Relaxed surfaces of La2S3 (Pnma)

Miller indices refer to the conventional cell with roughly a = 11.2 Å, b = 4.2 Å, c = 10.9 Å. A slab's termination, or an adsorbate's site, needn't be the most stable one. Unless it was free, the lattice is the bulk crystal's, which may come from another functional.

A (112) slab (32 La and 48 S atoms), relaxed in r2SCAN+rVV10:
80
Lattice="11.9104 0 0 -2.8525 13.3377 0 0 0 28.7294" pbc="T T F"
S -1.061 9.512 7.917
S 0.794 6.429 8.253
La -1.423 12.106 8.645
S 10.658 0.133 8.769
La 8.862 2.315 9.242
La 1.378 8.954 9.24
S 7.582 4.937 9.392
La 10.038 6.636 9.447
S 2.245 1.581 9.489
S -0.785 3.741 9.491
S 7.727 8.552 9.845
La 1.869 4.451 9.913
S 4.272 9.539 9.879
S 1.05 11.788 9.924
La 5.424 6.909 10.04
La 6.553 11.218 10.04
S 7.327 0.146 10.29
La 4.615 1.013 11.048
S 4.54 4.036 11.125
S 9.296 11.617 11.13
S 2.653 7.054 11.176
S -0.617 8.632 11.293
La 0.049 1.262 11.408
S 9.283 2.509 12.037
La 7.248 4.458 12.325
S 9.691 6.049 12.355
La -0.027 11.168 12.49
S 0.855 3.876 12.628
La 8.571 8.79 12.605
S 6.093 7.15 12.733
La 3.838 9.152 12.946
S 6.285 10.793 12.885
S 2.509 0.727 13.002
La 8.015 0.157 13.12
La 0.561 6.73 13.106
S 2.734 11.914 13.167
S 5.941 2.164 13.554
S 10.785 0.576 14.12
La 3.293 3.376 14.141
S 1.197 9.289 14.294
S -2.123 10.891 14.436
La 10.544 3.466 14.588
S 3.052 6.267 14.609
S 7.896 4.679 15.175
La 1.365 0.113 15.623
La 5.822 6.685 15.609
S 8.251 8.266 15.562
S -0.583 6.115 15.728
S 4.699 9.387 15.845
La 7.146 11.028 15.784
S 4.892 13.03 15.996
S 1.072 2.966 16.102
La 2.413 11.39 16.125
La -0.899 9.012 16.24
S 4.146 0.793 16.374
La 6.588 2.384 16.404
S 4.554 4.333 16.692
La 1.877 5.58 17.322
S -0.309 11.548 17.436
S 9.297 2.806 17.605
S 1.688 8.563 17.599
S 8.331 13.126 17.553
La 9.221 5.829 17.681
S 6.51 6.696 18.439
La 4.431 8.962 18.689
La 5.561 13.271 18.689
La 0.058 2.391 18.817
S 9.935 8.392 18.806
S 6.712 10.641 18.85
S 3.257 11.628 18.884
S 2.711 3.101 19.238
S -0.318 5.261 19.24
La 3.799 0.206 19.282
S 6.255 1.905 19.338
La 4.975 4.527 19.488
La -2.304 11.226 19.489
S 3.179 6.709 19.961
La 0.497 8.074 20.085
S 1.132 0.413 20.476
S 0.135 10.668 20.812

A (013) slab (32 La and 48 S atoms), relaxed in r2SCAN+rVV10:
80
Lattice="11.1745 0 0 0 16.4611 0 0 0 25.0474" pbc="T T F"
S 2.802 2.818 7.847
S 2.785 11.048 7.847
La 5.694 2.522 8.017
La 11.068 10.752 8.017
S 6.749 5.139 8.099
La 2.005 5.476 8.146
S 10.012 13.37 8.099
La 3.582 13.706 8.146
S 0.366 7.89 8.161
S 5.221 16.121 8.161
S 8.251 1.506 8.736
S 3.982 7.543 8.68
S 8.511 9.737 8.736
S 1.605 15.774 8.68
La 0.087 1.652 8.886
S 10.668 4.466 8.878
La 5.5 9.882 8.886
S 6.094 12.696 8.878
La 8.961 6.837 9.182
La 7.801 15.068 9.182
La 5.413 5.704 10.504
La 0.174 13.934 10.504
La 3.586 0.255 10.606
La 2.001 8.486 10.606
S 5.132 2.758 10.799
S 0.455 10.988 10.799
S 2.509 5.538 10.907
S 6.824 8.165 10.882
S 3.078 13.768 10.907
S 9.938 16.395 10.882
S 1.403 2.248 11.336
S 4.184 10.479 11.336
S 8.096 4.818 11.516
S 8.666 13.048 11.516
S 10.551 7.568 11.583
S 6.211 15.799 11.583
La 11.02 4.685 11.74
La 5.742 12.916 11.74
La 7.759 1.826 11.752
La 9.003 10.057 11.752
La 0.154 0.525 13.307
La 3.415 3.384 13.295
La 5.433 8.756 13.307
La 2.172 11.614 13.295
S 3.078 0.392 13.531
S 4.964 5.873 13.464
S 2.509 8.623 13.531
S 0.623 14.103 13.464
S 9.771 2.962 13.711
S 6.991 11.192 13.711
S 8.097 7.903 14.141
S 8.665 16.134 14.141
S 6.042 2.452 14.249
S 1.236 5.276 14.165
S 10.72 10.683 14.249
S 4.351 13.506 14.165
La 7.588 4.955 14.441
La 9.174 13.186 14.441
La 11 7.737 14.544
La 5.761 15.967 14.544
La 3.374 6.604 15.865
La 2.213 14.834 15.865
S 0.506 0.744 16.169
La 11.087 3.558 16.162
S 5.081 8.975 16.169
La 5.674 11.789 16.162
S 2.924 3.704 16.312
S 2.663 11.935 16.312
S 9.569 5.898 16.368
S 7.193 14.128 16.368
S 4.425 0.071 16.948
S 5.953 5.55 16.887
La 7.592 7.965 16.901
S 1.162 8.302 16.948
S 10.809 13.781 16.887
La 9.17 16.196 16.901
La 5.481 2.689 17.03
La 0.107 10.919 17.03
S 8.372 2.393 17.201
S 8.389 10.623 17.201

A (101) slab (16 La and 24 S atoms), relaxed in r2SCAN+rVV10:
40
Lattice="4.1216 0 0 0 15.5869 0 0 0 30.78" pbc="T T F"
S 1.03 12.299 7.916
S 3.091 8.696 8.341
S 1.03 0.459 8.914
La 3.091 13.8 9.124
La 3.091 6.359 9.6
S 1.03 4.198 9.779
La 1.03 10.096 9.751
La 3.091 2.024 10.065
S 1.03 12.773 11.072
S 1.03 7.337 11.228
S 3.091 10.005 11.952
S 3.091 15.499 12.035
S 3.091 3.057 12.751
La 1.03 5.025 12.982
La 3.091 12.695 12.998
La 1.03 1.025 13.854
La 1.03 8.968 13.878
S 3.091 6.75 14.082
S 1.03 13.817 14.812
S 3.091 10.74 15.168
S 1.03 3.976 15.612
S 3.091 0.899 15.968
S 1.03 7.966 16.698
La 3.091 5.748 16.902
La 3.091 13.691 16.926
La 1.03 2.021 17.781
La 3.091 9.692 17.798
S 1.03 11.659 18.029
S 1.03 14.804 18.745
S 1.03 4.711 18.828
S 3.091 7.379 19.552
S 3.091 1.943 19.708
La 1.03 12.692 20.715
La 3.091 4.62 21.029
S 3.091 10.519 21.001
La 1.03 8.357 21.18
La 1.03 0.916 21.656
S 3.091 14.257 21.866
S 1.03 6.02 22.439
S 3.091 2.417 22.864

A (100) slab (8 La and 12 S atoms), relaxed in r2SCAN+rVV10:
20
Lattice="4.1216 0 0 0 10.8666 0 0 0 26.3503" pbc="T T F"
S 3.091 8.956 7.803
La 1.03 10.57 8.45
S 1.03 5.9 9.062
S 3.091 1.565 9.585
La 3.091 7.306 10.284
La 1.03 3.495 10.412
S 1.03 9.457 10.966
S 3.091 4.821 11.841
La 3.091 0.104 12.475
S 1.03 2.161 12.945
S 3.091 7.594 13.405
La 1.03 5.537 13.876
S 1.03 10.254 14.509
S 3.091 4.024 15.384
La 3.091 8.928 15.938
La 1.03 1.873 16.066
S 1.03 6.998 16.765
S 3.091 0.467 17.289
La 3.091 5.136 17.9
S 1.03 3.522 18.547

A (301) slab (24 La and 36 S atoms), relaxed in r2SCAN+rVV10 with the first 22 atoms held:
60
Lattice="4.1216 0 0 0 34.4618 0 0 0 26.3224" pbc="T T F"
S 3.091 8.129 11.344
S 1.03 5.183 11.455
S 1.03 28.893 11.689
S 3.091 15.701 11.792
S 1.03 12.804 12.081
S 1.03 25.016 12.347
La 1.03 9.912 12.424
La 3.091 27.087 12.588
La 1.03 0.469 12.931
La 1.03 17.554 12.881
S 1.03 20.991 13.115
S 3.091 2.601 13.208
La 3.091 6.037 13.441
La 3.091 23.123 13.391
La 1.03 30.966 13.734
La 3.091 13.679 13.898
S 3.091 33.038 13.975
S 3.091 10.787 14.242
S 1.03 7.891 14.531
S 3.091 29.16 14.633
S 3.091 18.408 14.867
S 1.03 15.463 14.979
S 3.091 32.204 8.06
S 1.03 18.512 8.267
S 3.091 5.838 8.381
S 1.03 2.319 8.513
S 1.03 14.595 8.778
La 1.03 34.085 8.944
La 3.091 16.733 9.098
La 1.03 7.337 9.423
S 1.03 10.622 9.552
La 1.03 24.832 9.607
S 3.091 26.735 9.592
La 3.091 12.751 9.882
La 3.091 3.497 10.049
S 3.091 22.783 9.976
La 3.091 30.427 10.045
La 1.03 20.49 10.209
S 3.091 0.427 10.817
S 3.091 18.867 11.142
S 1.03 32.076 11.137
S 1.03 4.724 15.181
S 3.091 25.977 15.185
S 1.03 23.165 15.505
La 3.091 3.102 16.113
S 1.03 0.808 16.346
La 1.03 20.095 16.274
La 1.03 27.626 16.277
La 1.03 10.841 16.441
S 1.03 31.319 16.73
La 3.091 33.221 16.715
S 3.091 12.97 16.77
La 3.091 16.255 16.899
La 1.03 6.859 17.224
La 3.091 23.969 17.379
S 3.091 8.997 17.544
S 3.091 21.273 17.809
S 1.03 17.754 17.941
S 3.091 5.08 18.055
S 1.03 25.849 18.262

A (111) slab (24 La and 36 S atoms), relaxed in r2SCAN+rVV10:
60
Lattice="11.622 0 0 1.4617 11.8203 0 0 0 26.1593" pbc="T T F"
S 1.233 0.729 7.917
La 2.601 9.916 7.936
S 2.949 3.593 8.017
S 9.477 2.246 8.166
S 4.657 8.127 8.2
S 6.152 0.953 8.516
S 11.681 9.045 8.734
La 11.951 3.235 9.035
La 10.189 11.575 9.25
La 3.915 5.691 9.404
La 3.604 1.21 9.597
La 7.31 3.285 9.635
La 9.82 7.06 9.926
S 1.095 5.873 10.214
S 8.48 9.521 10.232
S 7.013 6.185 10.262
S 3.38 10.415 10.574
La 5.802 8.85 10.8
S 9.695 4.348 10.945
S 4.665 3.469 11.127
S 1.286 2.112 11.492
La 1.363 8.568 11.452
S 7.723 1.271 11.599
S 11.738 11.163 11.796
S 3.768 6.994 11.995
S 6.033 11.562 12.098
S 10.414 7.739 12.605
La 10.239 2.146 12.708
La 2.382 4.444 12.898
La 9.108 10.403 12.897
La 8.289 5.699 13.262
La 3.394 11.658 13.262
La 5.696 2.136 13.451
S 6.984 8.363 13.554
S 11.365 4.541 14.062
S 2.008 9.109 14.165
S 5.659 4.94 14.364
S 8.213 3.011 14.561
S 3.028 2.17 14.668
La 4.412 7.534 14.707
S 11.27 0.813 15.032
S 7.702 11.755 15.214
La 11.595 7.252 15.359
S 2.396 5.687 15.586
S 8.918 6.581 15.927
S 10.384 9.917 15.897
S 4.68 10.229 15.945
La 7.578 9.042 16.233
La 8.625 0.997 16.524
La 0.71 3.072 16.562
La 1.861 10.412 16.755
La 7.208 4.527 16.91
La 3.984 1.047 17.124
S 5.717 7.058 17.425
S 9.784 3.329 17.643
S 6.459 2.036 17.993
S 1.118 7.975 17.959
S 1.365 0.689 18.142
S 3.081 3.553 18.243
La 3.174 6.186 18.223

A (210) slab (32 La and 48 S atoms), relaxed in r2SCAN+rVV10:
80
Lattice="10.8666 0 0 0 13.8859 0 0 0 30.2899" pbc="T T F"
S 8.618 5.229 7.917
S 7.682 12.172 7.917
S 1.114 6.676 9.191
S 4.32 13.619 9.191
La 7.191 6.853 9.437
La 9.109 13.796 9.437
La 10.441 4.311 9.668
La 5.859 11.254 9.668
S 0.613 1.413 10.021
S 4.821 8.356 10.021
S 5.629 4.583 10.309
S 10.671 11.526 10.309
La 5.562 1.721 10.738
La 10.738 8.664 10.738
La 3.248 6.148 10.85
La 2.186 13.091 10.85
S 8.482 2.493 11.059
S 7.818 9.435 11.059
S 9.218 6.244 11.404
S 7.082 13.187 11.404
S 1.327 4.298 12.253
S 4.106 11.241 12.253
S 3.344 1.123 12.504
S 2.089 8.065 12.504
La 7.296 4.672 12.798
La 9.004 11.615 12.798
La 10.732 1.804 12.96
La 5.567 8.747 12.96
S 4.757 5.912 13.427
S 0.676 12.855 13.427
S 6.027 2.293 13.633
S 10.273 9.236 13.633
La 10.856 6.333 13.975
La 5.443 13.276 13.975
La 3.379 3.51 14.162
La 2.055 10.453 14.162
S 8.723 0.154 14.491
S 7.577 7.097 14.491
S 9.445 3.851 14.65
S 6.855 10.794 14.65
S 1.421 1.9 15.64
S 4.012 8.843 15.64
S 2.144 5.597 15.798
S 3.289 12.54 15.798
La 7.488 2.241 16.128
La 8.812 9.184 16.128
La 5.423 6.362 16.315
La 0.01 13.305 16.315
S 4.84 3.459 16.657
S 0.593 10.402 16.657
S 10.19 6.783 16.863
S 6.109 13.726 16.863
La 0.134 3.948 17.33
La 5.299 10.891 17.33
La 3.571 1.08 17.492
La 1.863 8.022 17.492
S 7.522 4.629 17.786
S 8.778 11.572 17.786
S 9.539 1.454 18.037
S 6.761 8.397 18.037
S 3.784 6.45 18.886
S 1.649 13.393 18.886
S 2.385 3.259 19.231
S 3.049 10.202 19.231
La 8.681 6.546 19.44
La 7.619 13.489 19.44
La 5.304 4.031 19.552
La 0.129 10.974 19.552
S 5.238 1.169 19.981
S 0.195 8.112 19.981
S 10.254 4.339 20.269
S 6.046 11.282 20.269
La 0.425 1.441 20.622
La 5.008 8.384 20.622
La 1.758 5.842 20.853
La 3.675 12.784 20.853
S 6.547 6.018 21.099
S 9.753 12.961 21.099
S 2.249 0.523 22.373
S 3.185 7.466 22.373

A (211) slab (32 La and 48 S atoms), relaxed in r2SCAN+rVV10:
80
Lattice="11.622 0 0 2.9233 13.5747 0 0 0 28.6274" pbc="T T F"
S 9.016 13.123 7.918
S 9.606 0.417 8.05
S 2.773 1.508 8.256
La 11.241 11.521 8.375
S 8.398 5.506 8.49
S 9.722 9.264 8.714
La 7.328 7.922 9.231
La 11.872 1.351 9.336
S 5.012 9.806 9.261
La 6.661 12.524 9.265
La 7.41 1.329 9.706
S 4.821 6.073 9.709
La 2.805 8.079 9.762
La 3.88 3.403 10.087
S 11.903 6.861 10.448
S 13.092 10.427 10.505
La 9.704 4.847 10.701
S 1.183 3.426 10.978
S 10.614 12.377 11.027
S 4.679 0.893 11.157
S 4.224 13.037 11.169
S 9.73 1.855 11.288
S 7.568 10.648 11.266
S 6.94 3.631 11.421
La 10.489 9.26 11.492
S 8.377 7.161 11.818
La 4.96 10.374 12.321
La 13.154 12.788 12.346
La 5.774 6.063 12.527
S 3.413 7.802 12.474
La 1.339 5.764 12.828
S 3.715 4.052 12.964
La 8.662 12.624 13.087
La 2.464 1.357 13.181
S 10.384 4.68 13.692
La 8.287 2.546 13.846
S 11.802 8.148 13.956
S 9.169 10.037 14.234
S 11.408 1.168 14.275
S 2.701 10.908 14.297
S 5.998 12.312 14.33
S 5.99 8.477 14.353
S 11.152 13.183 14.394
S 5.596 1.497 14.671
La 9.11 7.099 14.782
S 7.013 4.966 14.935
La 3.311 8.288 15.447
La 11.659 10.596 15.54
S 2.061 5.593 15.663
La 4.437 3.881 15.799
La 11.623 3.582 16.1
S 2.362 1.844 16.153
La 7.167 10.432 16.282
La 3.739 12.846 16.306
S 9.021 2.484 16.81
La 6.908 0.385 17.136
S 10.457 6.014 17.207
S 7.667 7.791 17.339
S 12.752 12.572 17.361
S 12.719 8.753 17.471
S 4.474 10.183 17.458
S 4.592 6.22 17.649
S 9.706 10.843 17.601
La 7.694 4.799 17.926
S 7.228 12.793 18.122
S 5.494 2.784 18.179
La 1.896 6.242 18.54
La 2.971 1.566 18.865
S 0.954 3.572 18.918
La 9.987 8.316 18.921
La 5.525 8.294 19.291
La 10.069 1.723 19.397
La 13.66 10.696 19.362
S 3.687 13.414 19.366
S 7.676 0.381 19.913
S 9 4.139 20.138
La 9.08 11.699 20.252
S 3.002 8.138 20.371
S 7.792 9.228 20.578
S 11.305 10.097 20.709
